Relaxed structures from a DFT study of these cases:
- Ge in place of one Ru atom in the top plane of the Ru(0001) surface
- Ge in place of one Ru atom 2.1 Å below the Ru(0001) surface
- Ge in place of one Ru atom 4.2 Å below the Ru(0001) surface

They can include metastable forms, forms that only their symmetry keeps from distorting, and reference structures, such as a clean host or a free molecule. Many lattices were held, and may come from another functional. Learned potentials proposed many of the starting structures, and made any amorphous part.

A slab (1 Ge and 53 Ru atoms), relaxed in rev-vdW-DF2 with the first 18 atoms held:
54
Lattice="8.127 0 0 -4.0635 7.0382 0 0 0 24.2" pbc="T T F"
Ru 0 1.564 5.5
Ru 2.709 1.564 5.5
Ru 5.418 1.564 5.5
Ru -1.355 3.91 5.5
Ru 1.354 3.91 5.5
Ru 4.064 3.91 5.5
Ru -2.709 6.256 5.5
Ru 0 6.256 5.5
Ru 2.709 6.256 5.5
Ru 1.355 0.782 7.637
Ru 4.064 0.782 7.637
Ru 6.772 0.782 7.637
Ru 0 3.128 7.637
Ru 2.709 3.128 7.637
Ru 5.418 3.128 7.637
Ru -1.355 5.474 7.637
Ru 1.355 5.474 7.637
Ru 4.064 5.474 7.637
Ru -0.001 1.564 9.764
Ru 2.709 1.564 9.764
Ru 5.418 1.565 9.755
Ru -1.355 3.909 9.755
Ru 1.355 3.908 9.756
Ru 4.064 3.909 9.755
Ru -2.709 6.256 9.764
Ru -0.001 6.257 9.756
Ru 2.71 6.257 9.756
Ru 1.354 0.782 11.926
Ru 4.062 0.777 11.915
Ru 6.774 0.777 11.916
Ru 0.004 3.129 11.916
Ru 2.705 3.128 11.916
Ru 5.418 3.128 11.93
Ru -1.352 5.477 11.916
Ru 1.355 5.473 11.936
Ru 4.061 5.477 11.916
Ru 5.418 1.569 14.026
Ru -1.36 3.906 14.026
Ru 4.069 3.906 14.026
Ru 0.003 1.561 14.065
Ru 2.705 1.561 14.065
Ru 1.355 3.906 14.064
Ru -2.709 6.26 14.065
Ru -0.003 6.257 14.064
Ru 2.712 6.257 14.064
Ru 4.035 0.734 16.128
Ru 6.799 0.734 16.128
Ru 1.354 0.782 16.143
Ru 0.054 3.128 16.128
Ru 2.654 3.128 16.128
Ru -1.327 5.521 16.127
Ru 1.354 5.474 16.113
Ru 4.035 5.521 16.128
Ge 5.418 3.127 16.259

A slab (1 Ge and 53 Ru atoms), relaxed in rev-vdW-DF2 with the first 18 atoms held:
54
Lattice="8.127 0 0 -4.0635 7.0382 0 0 0 24.2" pbc="T T F"
Ru 0 1.564 5.5
Ru 2.709 1.564 5.5
Ru 5.418 1.564 5.5
Ru -1.355 3.91 5.5
Ru 1.354 3.91 5.5
Ru 4.064 3.91 5.5
Ru -2.709 6.256 5.5
Ru 0 6.256 5.5
Ru 2.709 6.256 5.5
Ru 1.355 0.782 7.637
Ru 4.064 0.782 7.637
Ru 6.772 0.782 7.637
Ru 0 3.128 7.637
Ru 2.709 3.128 7.637
Ru 5.418 3.128 7.637
Ru -1.355 5.474 7.637
Ru 1.355 5.474 7.637
Ru 4.064 5.474 7.637
Ru -2.709 6.256 9.748
Ru 0 6.256 9.75
Ru 0.001 1.564 9.75
Ru 2.708 1.564 9.75
Ru 5.418 1.564 9.786
Ru -1.354 3.91 9.75
Ru 1.355 3.91 9.76
Ru 4.063 3.91 9.75
Ru 2.709 6.256 9.75
Ru 1.355 0.779 11.919
Ru 4.056 0.778 11.914
Ru 6.78 0.778 11.914
Ru 0.002 3.13 11.911
Ru 2.708 3.13 11.911
Ru 5.418 3.137 11.914
Ru -1.358 5.477 11.918
Ru 1.355 5.473 11.911
Ru 4.067 5.477 11.918
Ge 5.418 1.565 14.038
Ru 0.042 1.575 14.063
Ru 2.668 1.575 14.063
Ru -1.324 3.943 14.062
Ru 1.355 3.911 14.066
Ru 4.035 3.943 14.063
Ru -0.012 6.216 14.062
Ru 2.722 6.216 14.063
Ru -2.708 6.257 14.068
Ru 1.355 0.8 16.13
Ru 4.055 0.778 16.102
Ru 6.782 0.778 16.102
Ru 0.019 3.14 16.123
Ru 2.692 3.14 16.123
Ru 5.419 3.14 16.102
Ru -1.339 5.467 16.13
Ru 1.356 5.455 16.123
Ru 4.05 5.467 16.13

A slab (1 Ge and 53 Ru atoms), relaxed in rev-vdW-DF2 with the first 18 atoms held:
54
Lattice="8.127 0 0 -4.0635 7.0382 0 0 0 24.2" pbc="T T F"
Ru 0 1.564 5.5
Ru 2.709 1.564 5.5
Ru 5.418 1.564 5.5
Ru -1.355 3.91 5.5
Ru 1.354 3.91 5.5
Ru 4.064 3.91 5.5
Ru -2.709 6.256 5.5
Ru 0 6.256 5.5
Ru 2.709 6.256 5.5
Ru 1.355 0.782 7.637
Ru 4.064 0.782 7.637
Ru 6.772 0.782 7.637
Ru 0 3.128 7.637
Ru 2.709 3.128 7.637
Ru 5.418 3.128 7.637
Ru -1.355 5.474 7.637
Ru 1.355 5.474 7.637
Ru 4.064 5.474 7.637
Ru 0.002 1.565 9.749
Ru 2.709 1.562 9.741
Ru 5.416 1.565 9.749
Ru 1.353 3.91 9.741
Ru 4.065 3.911 9.741
Ru 2.709 6.254 9.749
Ru -1.354 3.911 9.76
Ru -2.708 6.255 9.759
Ru -0.001 6.255 9.76
Ru 1.325 0.752 11.93
Ru 4.095 0.751 11.931
Ru 6.773 0.781 11.922
Ru -0.041 3.116 11.93
Ge 2.71 3.128 11.904
Ru 5.46 3.116 11.931
Ru -1.353 5.474 11.937
Ru 1.345 5.515 11.93
Ru 4.075 5.515 11.931
Ru -0.007 1.558 14.078
Ru 2.711 1.575 14.088
Ru 5.428 1.558 14.078
Ru -1.353 3.913 14.077
Ru 1.367 3.903 14.088
Ru 4.055 3.904 14.088
Ru -2.704 6.254 14.077
Ru -0.001 6.254 14.077
Ru 2.711 6.265 14.078
Ru 1.362 0.778 16.132
Ru 4.061 0.778 16.132
Ru 6.775 0.781 16.138
Ru 0.002 3.133 16.132
Ru 2.711 3.127 16.129
Ru 5.421 3.133 16.132
Ru -1.351 5.473 16.125
Ru 1.352 5.471 16.132
Ru 4.073 5.47 16.132
